Relaxed structures from a DFT study of these cases:
- (1,3-cyclohexadiene)(p-cymene)ruthenium adsorbed on amorphous WO3 with 4.1 OH per nm² (a model of tungsten's native oxide)
- the reaction Ru(cymene)(chd) → C16H21Ru* + H* (by C-H scission; Ru(cymene)(chd) = (1,3-cyclohexadiene)(p-cymene)ruthenium) on amorphous WO3 with 4.1 OH per nm² (a model of tungsten's native oxide)
- the reaction O-H* + Ru(cymene)(chd) → O-Ru(chd)(cymene·H)* (Ru(cymene)(chd) = (1,3-cyclohexadiene)(p-cymene)ruthenium) on amorphous WO3 with 4.1 OH per nm² (a model of tungsten's native oxide)
- the reaction Ru(cymene)(chd) → Ru(cymene)* + chd (Ru(cymene)(chd) = (1,3-cyclohexadiene)(p-cymene)ruthenium) on amorphous WO3 with 4.1 OH per nm² (a model of tungsten's native oxide)

They can include metastable forms and reference structures, such as a clean host or a free molecule. Learned potentials proposed many of the starting structures, and made any amorphous part.

A slab (C16H28O75RuW24), relaxed in r2SCAN+rVV10 with the first 41 atoms held:
144
Lattice="13 0 0 -6.5 11.2583 0 0 0 35" pbc="T T F"
O 9.265 6.312 6
O 4.03 7.802 6.834
O 5.082 1.396 6.901
O 6.802 7.093 6.996
W 8.525 6.497 7.505
O 9.619 2.319 7.848
W 5.19 7.299 7.954
O -4.59 11.031 8.09
O 8.461 4.839 8.161
O -3.351 7.589 8.39
W 5.209 1.922 8.495
O -0.436 8.037 8.542
O 4.078 3.421 8.591
O 6.772 2.964 8.651
O 0 2.267 8.779
O 4.562 5.848 8.786
O 1.914 5.646 9.039
W 8.707 3.062 9.056
O 5.324 8.605 9.173
O 6.236 0.538 9.312
O -2.498 9.728 9.434
O 3.776 1.086 9.534
O 7.17 6.813 9.628
W -1.751 8.041 9.59
W 3.144 4.679 9.686
W -3.952 10.958 9.659
O -5.116 9.355 10.006
O -2.032 6.262 10.066
O 8.383 1.628 10.191
O 9.856 3.882 10.182
O 2.038 3.284 10.321
W 0.402 2.379 10.408
O 1.269 0.734 10.642
O -0.513 4.042 10.75
W 6.707 8.163 10.662
W 7.045 0.512 11.014
O 11.819 1.503 11.228
O 2.555 7.682 11.188
O 1.342 10.29 11.179
O 3.686 5.254 11.292
O -0.996 8.367 11.286
O 5.685 9.835 11.323
W -1.923 4.935 11.44
O 5.277 7.294 11.646
O 5.374 0.192 11.762
O -3.503 10.391 11.81
O 9.244 5.726 12.026
O 7.753 7.878 12.193
W 5.129 11.24 12.226
O -0.999 6.114 12.439
W 3.584 7.02 12.35
O 7.26 1.655 12.523
O 3.243 1.668 12.7
O 3.477 10.959 12.736
O 10.638 3.744 12.783
O 0.653 2.849 12.861
W 3.896 0.123 12.975
W -0.705 8.146 13.166
W 8.745 6.801 13.353
O -2.715 7.689 13.432
O 1.009 8.66 13.359
O 2.384 6.005 13.494
O 3.593 8.438 13.568
O -1.358 9.684 13.668
O 6.14 11.22 13.669
O 7.268 5.847 14.045
O 4.671 5.84 14.109
O 5.334 0.912 14.276
W 6.823 1.896 14.334
O 8.637 2.897 14.345
O 6.091 3.478 14.359
W 2.437 9.766 14.429
O 1.436 11.231 14.445
W 0.736 3.262 14.542
O -3.662 10.876 14.593
O 10.96 1.775 14.653
O 2.617 3.498 14.746
W 10.169 3.718 14.693
O 9.703 5.465 14.656
O -0.886 4.083 14.789
O -0.574 7.15 14.829
O 8.151 8.201 14.802
H -1.375 6.627 14.995
W 3.112 5.308 15.113
O 3.98 10.475 15.345
H 0.505 5.802 15.411
O 0.453 1.778 15.487
W 6.118 5.46 15.472
W 11.78 0.513 15.647
O 1.127 5.052 15.56
W -4.685 9.771 15.617
O 1.876 8.96 15.85
O 6.701 10.477 16.112
O 7.129 1.837 16.223
O 4.473 4.657 16.191
H 2.395 7.573 16.17
O 2.922 6.723 16.259
O 6.12 6.943 16.294
H -0.452 9.492 16.296
O 10.182 3.507 16.548
H 5.099 0.49 16.629
H 7.309 3.518 16.629
O 7.204 4.498 16.625
H 7.289 1.077 16.812
H 3.012 1.675 16.875
H 10.565 2.759 17.046
O -3.857 9.459 17.067
O 11.392 1.079 17.219
C -0.9 9.746 17.247
H 0.405 7.398 17.339
H 8.873 0.167 17.374
C -1.425 11.043 17.45
H 5.247 2.678 17.659
H -1.18 6.738 17.75
C 2.677 1.692 17.916
H 1.937 0.9 18.055
H 2.182 2.652 18.087
C -0.381 7.405 18.09
C -0.918 8.786 18.289
C 8.561 0.178 18.417
H 8.435 2.315 18.596
H 2.568 9.291 18.6
C 4.493 0.168 18.681
C 4.869 2.665 18.681
C 3.867 1.529 18.87
H 4.394 3.632 18.863
H 0.015 6.999 19.022
Ru 0.111 10.641 19.044
C 2.195 10.184 19.088
C 8.84 1.471 19.161
H 9.925 1.623 19.203
H 5.717 2.554 19.358
C -1.488 9.166 19.53
C -1.998 10.468 19.726
H 3.491 1.566 19.898
H -1.49 8.461 20.352
C 1.673 10.152 20.411
C 8.242 1.437 20.576
H 7.516 2.241 20.708
H -2.388 10.745 20.698
C 7.573 0.109 20.855
H 1.621 9.224 20.969
H 9.025 1.61 21.327
H 7.006 0.059 21.781

A slab (C10H20O75RuW24), relaxed in r2SCAN+rVV10 with the first 41 atoms held:
130
Lattice="13 0 0 -6.5 11.2583 0 0 0 35" pbc="T T F"
O 9.265 6.312 6
O 4.03 7.802 6.834
O 5.083 1.396 6.901
O 6.802 7.093 6.996
W 8.525 6.497 7.505
O 9.619 2.319 7.848
W 5.19 7.299 7.954
O -4.59 11.031 8.09
O 8.461 4.839 8.161
O -3.351 7.589 8.39
W 5.209 1.922 8.495
O -0.436 8.037 8.541
O 4.078 3.421 8.591
O 6.772 2.964 8.651
O 0 2.267 8.779
O 4.562 5.848 8.786
O 1.914 5.646 9.039
W 8.707 3.062 9.056
O 5.324 8.605 9.173
O 6.236 0.538 9.312
O -2.498 9.727 9.434
O 3.776 1.086 9.534
O 7.17 6.813 9.628
W -1.751 8.041 9.59
W 3.143 4.679 9.686
W -3.952 10.958 9.659
O -5.116 9.355 10.006
O -2.032 6.262 10.066
O 8.383 1.628 10.191
O 9.856 3.882 10.182
O 2.038 3.284 10.321
W 0.402 2.379 10.408
O 1.269 0.734 10.642
W 6.707 8.163 10.662
O -0.513 4.042 10.75
W 7.045 0.512 11.014
O 11.819 1.503 11.228
O 2.555 7.682 11.188
O 1.342 10.29 11.179
O 3.686 5.254 11.291
O -0.996 8.367 11.286
O 5.663 9.844 11.314
W -1.926 4.952 11.431
O 5.238 7.312 11.659
O 5.408 0.119 11.794
O -3.486 10.372 11.806
O 9.248 5.704 12.046
O 7.725 7.84 12.188
W 5.089 11.234 12.219
W 3.574 7.045 12.371
O 7.209 1.723 12.504
O -1.014 6.093 12.45
O 3.287 1.675 12.555
O 3.429 10.928 12.723
O 0.585 2.656 12.798
O 10.654 3.713 12.765
W 3.888 0.139 12.955
W -0.809 8.205 13.184
O 0.979 8.899 13.305
W 8.766 6.774 13.385
O -2.68 7.695 13.36
O 2.301 5.956 13.461
O 3.536 8.408 13.625
O 6.099 11.182 13.663
O -1.423 9.7 13.855
O 4.585 5.859 14.112
O 7.207 5.937 14.11
O 5.276 0.978 14.273
W 6.785 1.93 14.319
W 2.259 9.811 14.297
O 8.627 2.916 14.372
O 2.61 3.451 14.372
O 6.068 3.53 14.408
O 7.916 0.127 14.454
W 0.707 3.126 14.469
O -3.788 10.992 14.519
O 10.994 1.804 14.615
W 10.197 3.677 14.635
O 9.7 5.428 14.624
O -0.744 4.197 14.69
H -0.629 6.195 14.736
O -0.216 7.077 14.743
O -4.728 8.236 14.861
W 3.021 5.154 14.986
O 3.909 10.492 15.319
O 0.462 1.691 15.47
W 6.05 5.513 15.476
W 11.699 0.444 15.636
W -4.716 9.857 15.591
O 1.738 9.06 15.842
O 1.35 4.501 15.976
H 3.025 7.451 15.967
O 2.477 6.662 16.131
O 6.618 10.415 16.101
O 7.129 1.889 16.242
O 4.357 4.67 16.152
H 0.732 5.152 16.348
O 5.952 6.991 16.315
H -1.266 10.476 16.341
H 7.878 1.345 16.507
O 10.352 3.562 16.515
H 7.209 3.578 16.637
H -2.256 8.151 16.64
O 7.096 4.558 16.68
Ru 0.562 7.581 16.675
H 10.695 2.76 16.964
O -3.836 9.724 17.046
O 11.3 1.077 17.193
H -1.754 5.785 17.245
C -1.44 7.94 17.317
C -0.89 10.419 17.363
H 0.018 11.013 17.431
C -1.138 6.587 17.645
C -0.632 9.01 17.773
H -0.096 4.179 18.013
H -1.647 10.861 18.016
H 2.383 4.822 18.336
C 0.001 6.26 18.413
C 0.534 8.677 18.532
C 0.25 4.829 18.825
C 0.865 7.334 18.803
H 1.245 9.458 18.772
C 1.709 4.509 19.134
H 1.825 3.433 19.265
H 1.814 7.111 19.274
H -1.698 4.686 19.802
C -0.644 4.535 20.039
H 2.027 4.987 20.063
H -0.506 3.5 20.353
H -0.382 5.185 20.878

A slab (C10H20O75RuW24), relaxed in r2SCAN+rVV10 with the first 41 atoms held:
130
Lattice="13 0 0 -6.5 11.2583 0 0 0 35" pbc="T T F"
O 9.265 6.312 6
O 4.03 7.802 6.834
O 5.083 1.396 6.901
O 6.802 7.093 6.996
W 8.525 6.497 7.505
O 9.619 2.319 7.848
W 5.19 7.299 7.954
O -4.59 11.031 8.09
O 8.461 4.839 8.161
O -3.351 7.589 8.39
W 5.209 1.922 8.495
O -0.436 8.037 8.541
O 4.078 3.421 8.591
O 6.772 2.964 8.651
O 0 2.267 8.779
O 4.562 5.848 8.786
O 1.914 5.646 9.039
W 8.707 3.062 9.056
O 5.324 8.605 9.173
O 6.236 0.538 9.312
O -2.498 9.727 9.434
O 3.776 1.086 9.534
O 7.17 6.813 9.628
W -1.751 8.041 9.59
W 3.143 4.679 9.686
W -3.952 10.958 9.659
O -5.116 9.355 10.006
O -2.032 6.262 10.066
O 8.383 1.628 10.191
O 9.856 3.882 10.182
O 2.038 3.284 10.321
W 0.402 2.379 10.408
O 1.269 0.734 10.642
W 6.707 8.163 10.662
O -0.513 4.042 10.75
W 7.045 0.512 11.014
O 11.819 1.503 11.228
O 2.555 7.682 11.188
O 1.342 10.29 11.179
O 3.686 5.254 11.291
O -0.996 8.367 11.286
O 5.678 9.848 11.317
W -1.918 4.945 11.416
O 5.251 7.316 11.663
O 5.405 0.116 11.803
O -3.492 10.34 11.817
O 9.243 5.698 12.055
O 7.735 7.846 12.213
W 5.102 11.237 12.221
W 3.579 7.016 12.35
O 7.199 1.732 12.507
O -1.016 6.109 12.455
O 3.276 1.641 12.588
O 3.441 10.906 12.726
O 0.585 2.658 12.822
O 10.672 3.72 12.782
W 3.893 0.103 12.956
W -0.766 8.154 13.165
O 1.001 8.848 13.281
W 8.757 6.781 13.376
O -2.693 7.671 13.412
O 2.316 5.946 13.476
O 3.545 8.376 13.625
O 6.111 11.18 13.669
O -1.399 9.65 13.818
O 4.611 5.832 14.118
O 7.236 5.895 14.115
O 5.288 0.941 14.301
W 6.783 1.903 14.319
W 2.284 9.79 14.271
O 7.925 0.097 14.412
O 8.642 2.911 14.361
O 2.629 3.44 14.388
O 6.069 3.502 14.425
W 0.72 3.118 14.491
O -3.759 10.942 14.542
O 11.004 1.789 14.619
W 10.195 3.689 14.633
O -0.736 4.182 14.721
O 9.714 5.432 14.654
H -0.585 6.153 14.729
O -0.197 7.049 14.745
O 8.239 8.214 14.881
W 3.043 5.14 14.992
O 3.91 10.471 15.326
O 0.472 1.68 15.485
W 6.068 5.478 15.489
W 11.699 0.433 15.632
W -4.716 9.833 15.61
O 1.74 9.043 15.809
O 1.373 4.496 15.99
H 3.044 7.446 15.952
O 2.503 6.656 16.138
O 6.621 10.411 16.109
O 7.181 1.857 16.235
O 4.377 4.659 16.171
O 5.98 6.957 16.326
H -1.278 10.447 16.307
H 0.757 5.146 16.365
H 7.965 1.354 16.48
O 10.347 3.544 16.516
H 7.242 3.541 16.629
H -2.236 8.125 16.625
O 7.119 4.522 16.68
Ru 0.587 7.57 16.672
H 10.701 2.743 16.957
O -3.844 9.68 17.07
O 11.308 1.057 17.195
H -1.719 5.769 17.249
C -1.42 7.926 17.306
C -0.886 10.406 17.323
H 0.019 11.007 17.368
C -1.11 6.579 17.646
C -0.618 9.004 17.75
H -0.058 4.182 18.035
H -1.636 10.852 17.981
H 2.418 4.835 18.35
C 0.029 6.266 18.418
C 0.551 8.685 18.512
H 1.257 9.473 18.744
C 0.286 4.839 18.841
C 0.887 7.348 18.802
C 1.746 4.527 19.151
H 1.866 3.453 19.292
H 1.836 7.134 19.276
H -1.662 4.698 19.821
C -0.607 4.552 20.058
H 2.064 5.014 20.076
H -0.467 3.519 20.378
H -0.346 5.208 20.892

A slab (C16H28O75RuW24), relaxed in r2SCAN+rVV10 with the first 41 atoms held:
144
Lattice="13 0 0 -6.5 11.2583 0 0 0 35" pbc="T T F"
O 9.265 6.312 6
O 4.03 7.802 6.834
O 5.082 1.396 6.901
O 6.802 7.093 6.996
W 8.525 6.497 7.505
O 9.619 2.319 7.848
W 5.19 7.299 7.954
O -4.59 11.031 8.09
O 8.461 4.839 8.161
O -3.351 7.589 8.39
W 5.209 1.922 8.495
O -0.436 8.037 8.542
O 4.078 3.421 8.591
O 6.772 2.964 8.651
O 0 2.267 8.779
O 4.562 5.848 8.786
O 1.914 5.646 9.039
W 8.707 3.062 9.056
O 5.324 8.605 9.173
O 6.236 0.538 9.312
O -2.498 9.728 9.434
O 3.776 1.086 9.534
O 7.17 6.813 9.628
W -1.751 8.041 9.59
W 3.144 4.679 9.686
W -3.952 10.958 9.659
O -5.116 9.355 10.006
O -2.032 6.262 10.066
O 8.383 1.628 10.191
O 9.856 3.882 10.182
O 2.038 3.284 10.321
W 0.402 2.379 10.408
O 1.269 0.734 10.642
O -0.513 4.042 10.75
W 6.707 8.163 10.662
W 7.045 0.512 11.014
O 11.819 1.503 11.228
O 2.555 7.682 11.188
O 1.342 10.29 11.179
O 3.686 5.254 11.292
O -0.996 8.367 11.286
O 5.68 9.834 11.319
W -1.925 4.935 11.44
O 5.278 7.293 11.646
O 5.373 0.192 11.758
O -3.501 10.386 11.805
O 9.243 5.728 12.027
O 7.75 7.878 12.196
W 5.125 11.239 12.224
O -1.001 6.113 12.44
W 3.583 7.023 12.353
O 7.267 1.652 12.523
O 3.235 1.664 12.691
O 3.473 10.962 12.736
O 0.657 2.847 12.847
O 10.633 3.742 12.779
W 3.894 0.123 12.97
W -0.705 8.146 13.168
W 8.746 6.802 13.355
O -2.714 7.69 13.433
O 1.009 8.661 13.36
O 2.389 6.007 13.499
O 3.594 8.442 13.567
O -1.357 9.684 13.67
O 6.141 11.215 13.664
O 4.675 5.845 14.123
O 7.272 5.85 14.057
O 5.331 0.923 14.258
W 6.823 1.906 14.333
O 6.093 3.488 14.345
O 8.639 2.893 14.357
W 2.435 9.769 14.434
W 0.741 3.263 14.527
O 1.434 11.234 14.457
O 10.965 1.776 14.645
O -3.66 10.872 14.587
O 2.622 3.501 14.725
W 10.174 3.717 14.691
O 9.707 5.463 14.653
O -0.88 4.086 14.773
O -0.569 7.149 14.832
O 8.16 8.197 14.812
H -1.369 6.625 14.998
W 3.117 5.304 15.119
O 3.98 10.478 15.346
H 0.511 5.793 15.425
O 0.459 1.777 15.469
W 6.121 5.458 15.481
W 11.786 0.513 15.639
O 1.132 5.042 15.565
W -4.68 9.771 15.62
O 1.881 8.954 15.85
O 6.704 10.476 16.105
O 7.093 1.85 16.226
O 4.473 4.644 16.199
H 2.385 7.562 16.183
O 2.918 6.716 16.268
O 6.123 6.937 16.309
H -0.442 9.185 16.335
H 5.262 0.265 16.38
O 10.205 3.512 16.545
H 2.928 1.414 16.62
H 7.279 3.501 16.631
O 7.197 4.486 16.632
H 7.275 1.094 16.82
H 10.594 2.768 17.045
O -3.855 9.471 17.074
O 11.411 1.087 17.21
C -0.883 9.583 17.238
H 8.915 0.167 17.283
C -1.314 10.924 17.277
H 2.448 2.777 17.63
C 2.815 1.748 17.653
H 0.336 7.227 17.664
H 4.884 2.244 17.815
H -1.31 6.691 18.017
H 2.059 1.127 18.142
C 8.595 0.191 18.323
C 4.631 0.249 18.444
C 4.151 1.68 18.403
C -0.499 7.344 18.355
C -0.965 8.766 18.39
H 8.586 2.343 18.455
H 2.637 9.311 18.565
Ru 0.152 10.642 18.947
C 2.24 10.211 19.022
C 8.887 1.486 19.064
H 9.971 1.569 19.199
H -0.187 7.003 19.342
C -1.54 9.327 19.559
C -1.963 10.676 19.591
H 3.835 3.394 19.666
C 4.039 2.328 19.777
H 4.962 2.214 20.348
C 1.71 10.212 20.342
C 8.172 1.514 20.421
H 3.219 1.896 20.356
H 7.379 2.267 20.419
H -1.599 8.73 20.462
H -2.332 11.085 20.522
C 7.569 0.166 20.741
H 1.67 9.302 20.93
H 8.868 1.807 21.219
H 6.988 0.123 21.659

A slab (C16H28O75RuW24), relaxed in r2SCAN+rVV10 with the first 41 atoms held:
144
Lattice="13 0 0 -6.5 11.2583 0 0 0 35" pbc="T T F"
O 9.265 6.312 6
O 4.03 7.802 6.834
O 5.082 1.396 6.901
O 6.802 7.093 6.996
W 8.525 6.497 7.505
O 9.619 2.319 7.848
W 5.19 7.299 7.954
O -4.59 11.031 8.09
O 8.461 4.839 8.161
O -3.351 7.589 8.39
W 5.209 1.922 8.495
O -0.436 8.037 8.541
O 4.078 3.421 8.591
O 6.772 2.964 8.651
O 0 2.267 8.779
O 4.562 5.848 8.786
O 1.914 5.646 9.039
W 8.707 3.062 9.056
O 5.324 8.605 9.173
O 6.236 0.538 9.312
O -2.498 9.728 9.434
O 3.776 1.086 9.534
O 7.17 6.813 9.628
W -1.751 8.041 9.59
W 3.144 4.679 9.686
W -3.952 10.958 9.659
O -5.116 9.355 10.006
O -2.032 6.262 10.066
O 8.383 1.628 10.191
O 9.856 3.882 10.182
O 2.038 3.284 10.321
W 0.402 2.379 10.408
O 1.269 0.734 10.642
O -0.513 4.042 10.75
W 6.707 8.163 10.662
W 7.045 0.512 11.014
O 11.819 1.503 11.228
O 2.555 7.682 11.188
O 1.342 10.29 11.179
O 3.686 5.254 11.291
O -0.996 8.367 11.286
O 5.689 9.834 11.363
W -1.942 4.904 11.489
O 5.253 7.294 11.633
O 5.367 0.193 11.731
O -3.504 10.409 11.78
O 9.201 5.715 11.983
O 7.706 7.859 12.203
W 5.092 11.248 12.222
W 3.579 7.037 12.363
O 7.24 1.665 12.512
O -1.01 6.116 12.459
O 3.225 1.7 12.652
O 3.44 10.986 12.71
O 10.641 3.751 12.782
W 3.888 0.16 12.942
O 0.595 2.876 12.896
W -0.748 8.145 13.159
O -2.735 7.714 13.324
W 8.763 6.753 13.354
O 0.991 8.669 13.396
O 2.35 6.001 13.476
O 3.569 8.451 13.577
O -1.384 9.694 13.642
O 12.539 0.042 13.716
O 7.212 5.873 14.042
O 4.615 5.863 14.112
O 5.312 0.926 14.214
W 6.786 1.945 14.318
O 8.576 2.899 14.365
O 6.02 3.505 14.353
W 2.351 9.746 14.432
O 7.945 0.008 14.462
O -3.694 10.9 14.525
W 0.663 3.27 14.577
O 9.673 5.519 14.603
O 2.543 3.507 14.797
O -0.661 7.165 14.836
O 10.85 1.783 14.924
W 10.078 3.718 14.91
O -0.978 4.035 14.901
O 8.26 8.156 14.86
H -1.454 6.621 14.976
W 3.044 5.324 15.111
O 3.982 10.432 15.335
H 0.424 5.845 15.37
O 0.408 1.76 15.499
O 1.044 5.091 15.529
W 6.065 5.512 15.457
W -4.597 9.758 15.607
W 11.773 0.44 15.675
O 1.814 9.019 15.897
O 6.762 10.408 16.054
O 6.998 1.827 16.232
O 4.411 4.698 16.188
H 2.271 7.559 16.199
O 2.844 6.745 16.253
O 6.061 6.996 16.282
H 7.423 1.049 16.608
H 7.211 3.56 16.64
O 9.895 3.708 16.615
O 7.115 4.538 16.637
H 9.075 0.248 17.068
O -3.707 9.581 17.054
O 11.555 0.784 17.376
H 0.828 2.464 17.573
H -1.205 3.847 17.788
H 3.851 9.75 17.773
C 8.879 0.056 18.124
H 1.308 0.135 18.172
H 3.09 1.854 18.228
H 1.315 11.053 18.212
H 8.7 2.231 18.518
C 0.611 2.799 18.586
C 3.252 10.139 18.597
H 3.714 0.27 18.675
C -0.784 3.351 18.655
H 1.375 3.55 18.842
C 9.137 1.318 18.911
H 2.628 9.302 18.928
C 3.042 1.07 18.986
H 9.877 4.567 19.102
C 1.624 0.505 19.154
Ru 11.291 1.392 19.37
C 0.659 1.603 19.508
H -4.245 9.791 19.708
C 4.152 10.544 19.738
H 3.405 1.486 19.931
C -1.42 3.542 19.882
C -2.559 4.5 20.034
H 4.919 9.826 20.012
C -4.869 10.586 20.116
C 9.371 1.243 20.302
H -2.167 5.497 20.253
H -5.872 10.182 20.267
C 10.188 0.156 20.745
C 0.03 1.708 20.742
H 9.77 4.221 20.846
C -1.007 2.675 20.948
H 9.078 2.027 20.989
H -4.46 10.87 21.09
H 0.207 0.973 21.518
H 10.539 0.109 21.77
H -1.502 2.737 21.911
